Relaxed structures: P-3c1 Mg4Ta2O9(0001) on P63/mmc MoSe2(0001)

3 cells of Mg4Ta2O9(0001) on 7 of MoSe2(0001), with [10-10] along [5-4-10]; the film is strained by −1.5% and −1.5% in the plane and +1.1% along its normal. The learned potential PET-MAD placed the film on the substrate, for up to three pairs of terminations. DFT then relaxed up to 6 Å on each side of the interface, with the rest of the substrate held and the rest of the film rigid, and the same atoms of each slab alone.

The interface (36 Mg, 28 Mo, 81 O, 56 Se and 18 Ta atoms), relaxed in r2SCAN+rVV10:
219
Lattice="-1.655 8.5995 0 -6.6199 -5.733 0 0 0 60.48" pbc="T T F"
Se -6.615 -1.911 7.479
Se -3.305 -1.911 7.479
Se -4.96 0.955 7.479
Se -1.65 0.955 7.479
Se -6.615 3.822 7.479
Se -3.305 3.822 7.479
Se -1.65 6.688 7.479
Mo -6.617 -3.823 9.133
Mo -4.962 -0.956 9.133
Mo -1.652 -0.956 9.133
Mo -6.617 1.91 9.133
Mo -3.307 1.91 9.133
Mo -4.962 4.777 9.133
Mo -1.652 4.777 9.133
Se -6.617 -1.912 10.782
Se -3.307 -1.912 10.782
Se -4.962 0.954 10.782
Se -1.653 0.954 10.782
Se -6.617 3.821 10.782
Se -3.308 3.821 10.782
Se -1.653 6.687 10.782
Se -6.62 -3.822 14.067
Se -4.965 -0.955 14.067
Se -1.655 -0.956 14.067
Se -6.62 1.911 14.067
Se -3.31 1.911 14.067
Se -4.965 4.777 14.067
Se -1.655 4.777 14.067
Mo -6.62 -1.911 15.726
Mo -3.31 -1.911 15.726
Mo -4.965 0.956 15.726
Mo -1.655 0.955 15.726
Mo -6.62 3.822 15.726
Mo -3.31 3.822 15.726
Mo -1.655 6.689 15.726
Se -6.62 -3.822 17.386
Se -4.965 -0.955 17.386
Se -1.655 -0.956 17.386
Se -6.62 1.911 17.386
Se -3.31 1.911 17.386
Se -4.965 4.777 17.386
Se -1.655 4.777 17.386
Se -6.62 -1.911 20.63
Se -3.31 -1.911 20.63
Se -4.965 0.956 20.63
Se -1.655 0.955 20.63
Se -6.62 3.822 20.63
Se -3.31 3.822 20.63
Se -1.655 6.689 20.63
Mo -6.62 -3.822 22.289
Mo -4.965 -0.955 22.289
Mo -1.655 -0.956 22.289
Mo -6.62 1.911 22.289
Mo -3.31 1.911 22.289
Mo -4.965 4.777 22.289
Mo -1.655 4.777 22.289
Se -6.62 -1.911 23.949
Se -3.31 -1.911 23.949
Se -4.965 0.956 23.949
Se -1.655 0.955 23.949
Se -6.62 3.822 23.949
Se -3.31 3.822 23.949
Se -1.655 6.689 23.949
Se -6.605 -3.866 27.225
Se -4.946 -0.994 27.2
Se -1.637 -0.997 27.219
Se -6.602 1.875 27.22
Se -3.287 1.872 27.212
Se -4.946 4.731 27.211
Se -1.642 4.743 27.207
Mo -3.3 -1.961 28.862
Mo -6.606 -1.935 28.859
Mo -4.939 0.911 28.862
Mo -1.652 0.912 28.88
Mo -6.589 3.785 28.88
Mo -3.289 3.782 28.873
Mo -1.636 6.638 28.875
Se -6.608 -3.846 30.505
Se -4.949 -1 30.524
Se -1.648 -1.013 30.521
Se -6.593 1.872 30.52
Se -3.298 1.873 30.539
Se -4.937 4.737 30.54
Se -1.63 4.735 30.539
Mg -6.998 -3.3 33.239
Mg -5.39 1.502 33.21
Mg -3.717 6.296 33.242
O -5.782 -4.645 33.693
O -3.837 -2.694 33.68
O -6.471 -1.559 33.679
O -1.504 -0.586 33.72
O -4.16 0.166 33.675
O -7.151 1.097 33.701
O -2.161 2.079 33.682
O -4.806 3.22 33.667
O -2.512 4.939 33.689
Ta -4.822 -1.356 34.547
Ta -3.162 3.405 34.544
Ta -8.118 2.446 34.568
Mg -7.581 -0.42 35.059
Mg -2.606 0.547 35.058
Mg -5.915 4.368 35.052
O -5.3 -2.776 36.031
O -3.356 -1.081 36.032
O -5.797 -0.246 36.034
O -0.827 0.71 36.044
O -3.647 2 36.031
O -6.659 2.741 36.042
O -1.699 3.691 36.035
O -4.14 4.531 36.032
O -1.985 6.771 36.048
Mg -7.021 -3.28 36.918
Mg -5.367 1.496 36.918
Mg -3.713 6.275 36.916
Ta -4.815 -1.371 37.539
Ta -8.126 2.452 37.546
Ta -3.16 3.408 37.539
O -6.04 -4.506 38.38
O -3.608 -2.564 38.38
O -6.454 -1.817 38.378
O -1.489 -0.861 38.378
O -4.385 0.272 38.38
O -6.918 1.258 38.38
O -1.953 2.213 38.38
O -4.799 2.961 38.378
O -2.73 5.049 38.38
Mg -7.574 -0.414 39.349
Mg -2.609 0.541 39.349
Mg -5.919 4.363 39.349
Mg -7.022 -3.281 39.787
Mg -5.367 1.496 39.787
Mg -3.712 6.274 39.787
O -5.247 -3.013 40.756
O -3.179 -0.921 40.754
O -6.022 -0.177 40.756
O -1.057 0.779 40.756
O -3.592 1.765 40.756
O -6.489 2.901 40.754
O -1.524 3.857 40.754
O -4.367 4.601 40.756
O -1.937 6.542 40.756
Ta -4.815 -1.371 41.59
Ta -8.125 2.451 41.59
Ta -3.16 3.407 41.59
Mg -7.573 -0.416 42.243
Mg -2.608 0.54 42.243
Mg -5.918 4.362 42.243
O -5.998 -4.756 43.095
O -3.846 -2.477 43.096
O -6.258 -1.658 43.096
O -1.293 -0.702 43.096
O -4.343 0.022 43.095
O -7.156 1.345 43.096
O -2.191 2.301 43.096
O -4.603 3.12 43.096
O -2.688 4.799 43.095
Mg -7.022 -3.281 43.957
Mg -5.367 1.496 43.957
Mg -3.712 6.274 43.957
Ta -4.815 -1.371 44.601
Ta -8.125 2.451 44.601
Ta -3.16 3.407 44.601
O -5.477 -2.937 45.434
O -3.129 -1.161 45.437
O -5.84 -0.016 45.437
O -0.875 0.94 45.437
O -3.822 1.841 45.434
O -6.439 2.661 45.437
O -1.474 3.617 45.437
O -4.185 4.762 45.437
O -2.167 6.618 45.434
Mg -7.574 -0.415 46.418
Mg -2.609 0.54 46.418
Mg -5.919 4.362 46.418
Mg -7.022 -3.282 46.837
Mg -5.367 1.496 46.837
Mg -3.712 6.273 46.837
O -5.809 -4.582 47.819
O -3.791 -2.726 47.818
O -6.502 -1.583 47.821
O -1.537 -0.627 47.821
O -4.154 0.196 47.819
O -7.101 1.096 47.818
O -2.136 2.052 47.818
O -4.847 3.195 47.821
O -2.499 4.973 47.819
Ta -4.815 -1.37 48.66
Ta -8.125 2.452 48.66
Ta -3.16 3.407 48.66
Mg -7.573 -0.416 49.271
Mg -2.608 0.54 49.271
Mg -5.918 4.362 49.271
O -5.302 -2.777 50.156
O -3.353 -1.092 50.153
O -5.788 -0.246 50.156
O -0.823 0.709 50.156
O -3.647 2.001 50.156
O -6.663 2.73 50.153
O -1.698 3.685 50.153
O -4.133 4.531 50.156
O -1.992 6.778 50.156
Mg -7.019 -3.283 51.12
Mg -5.364 1.495 51.12
Mg -3.709 6.272 51.12
Ta -4.812 -1.372 51.644
Ta -8.122 2.45 51.644
Ta -3.157 3.406 51.644
O -6.048 -4.538 52.501
O -3.626 -2.539 52.502
O -6.416 -1.815 52.503
O -1.451 -0.859 52.503
O -4.393 0.239 52.501
O -6.936 1.283 52.502
O -1.971 2.239 52.502
O -4.761 2.963 52.503
O -2.738 5.017 52.501
Mg -7.57 -0.416 52.944
Mg -2.605 0.54 52.944
Mg -5.915 4.362 52.944

The strained slab of P-3c1 Mg4Ta2O9(0001) alone (36 Mg, 81 O and 18 Ta atoms), relaxed in r2SCAN+rVV10:
135
Lattice="-1.655 8.5995 0 -6.6199 -5.733 0 0 0 33.6" pbc="T T F"
Mg -7.015 -3.298 6.994
Mg -5.359 1.48 6.994
Mg -3.705 6.257 6.994
O -5.794 -4.646 7.391
O -3.827 -2.725 7.391
O -6.458 -1.568 7.392
O -1.493 -0.612 7.392
O -4.139 0.132 7.391
O -7.137 1.097 7.391
O -2.172 2.053 7.392
O -4.803 3.21 7.392
O -2.484 4.909 7.391
Ta -4.808 -1.387 8.256
Ta -8.118 2.435 8.256
Ta -3.153 3.391 8.256
Mg -7.566 -0.431 8.761
Mg -2.601 0.524 8.761
Mg -5.911 4.346 8.761
O -5.294 -2.797 9.741
O -3.343 -1.103 9.741
O -5.786 -0.261 9.74
O -0.821 0.695 9.74
O -3.639 1.981 9.741
O -6.654 2.719 9.741
O -1.689 3.674 9.74
O -4.13 4.517 9.74
O -1.984 6.758 9.74
Mg -7.014 -3.298 10.626
Mg -5.359 1.48 10.626
Mg -3.704 6.257 10.626
Ta -4.807 -1.387 11.245
Ta -8.117 2.435 11.245
Ta -3.152 3.391 11.245
O -6.032 -4.522 12.084
O -3.6 -2.581 12.084
O -6.446 -1.833 12.082
O -1.481 -0.878 12.082
O -4.377 0.255 12.084
O -6.91 1.241 12.084
O -1.945 2.197 12.084
O -4.792 2.944 12.082
O -2.722 5.032 12.084
Mg -7.566 -0.431 13.053
Mg -2.601 0.525 13.053
Mg -5.911 4.347 13.053
Mg -7.014 -3.298 13.491
Mg -5.359 1.48 13.491
Mg -3.704 6.257 13.491
O -5.239 -3.03 14.46
O -3.171 -0.938 14.458
O -6.014 -0.193 14.46
O -1.049 0.762 14.46
O -3.584 1.748 14.46
O -6.481 2.885 14.458
O -1.516 3.84 14.458
O -4.359 4.584 14.46
O -1.929 6.526 14.46
Ta -4.807 -1.387 15.294
Ta -8.117 2.435 15.294
Ta -3.152 3.39 15.294
Mg -7.566 -0.432 15.947
Mg -2.601 0.523 15.947
Mg -5.911 4.345 15.947
O -5.99 -4.772 16.799
O -3.838 -2.493 16.8
O -6.25 -1.674 16.8
O -1.285 -0.718 16.8
O -4.335 0.005 16.799
O -7.148 1.329 16.8
O -2.183 2.284 16.8
O -4.595 3.104 16.8
O -2.68 4.783 16.799
Mg -7.014 -3.298 17.661
Mg -5.359 1.48 17.661
Mg -3.704 6.257 17.661
Ta -4.807 -1.387 18.305
Ta -8.117 2.435 18.305
Ta -3.152 3.39 18.305
O -5.469 -2.953 19.138
O -3.122 -1.177 19.141
O -5.832 -0.032 19.141
O -0.867 0.923 19.141
O -3.814 1.824 19.138
O -6.432 2.645 19.141
O -1.467 3.6 19.141
O -4.177 4.745 19.141
O -2.159 6.602 19.138
Mg -7.566 -0.432 20.122
Mg -2.601 0.524 20.122
Mg -5.911 4.346 20.122
Mg -7.014 -3.298 20.541
Mg -5.359 1.479 20.541
Mg -3.704 6.257 20.541
O -5.801 -4.598 21.523
O -3.784 -2.743 21.522
O -6.494 -1.599 21.525
O -1.529 -0.644 21.525
O -4.146 0.179 21.523
O -7.093 1.08 21.522
O -2.129 2.035 21.522
O -4.839 3.178 21.525
O -2.491 4.957 21.523
Ta -4.807 -1.387 22.364
Ta -8.117 2.435 22.364
Ta -3.152 3.391 22.364
Mg -7.565 -0.432 22.975
Mg -2.601 0.523 22.975
Mg -5.91 4.345 22.975
O -5.294 -2.793 23.86
O -3.346 -1.109 23.858
O -5.781 -0.263 23.86
O -0.816 0.693 23.86
O -3.639 1.984 23.86
O -6.656 2.713 23.858
O -1.691 3.669 23.858
O -4.126 4.515 23.86
O -1.984 6.762 23.86
Mg -7.012 -3.299 24.824
Mg -5.357 1.478 24.824
Mg -3.702 6.256 24.824
Ta -4.804 -1.388 25.348
Ta -8.114 2.434 25.348
Ta -3.149 3.389 25.348
O -6.041 -4.555 26.206
O -3.619 -2.555 26.206
O -6.409 -1.831 26.207
O -1.444 -0.876 26.207
O -4.386 0.222 26.206
O -6.928 1.267 26.206
O -1.964 2.222 26.206
O -4.754 2.946 26.207
O -2.731 5 26.206
Mg -7.563 -0.432 26.648
Mg -2.598 0.523 26.648
Mg -5.908 4.345 26.648
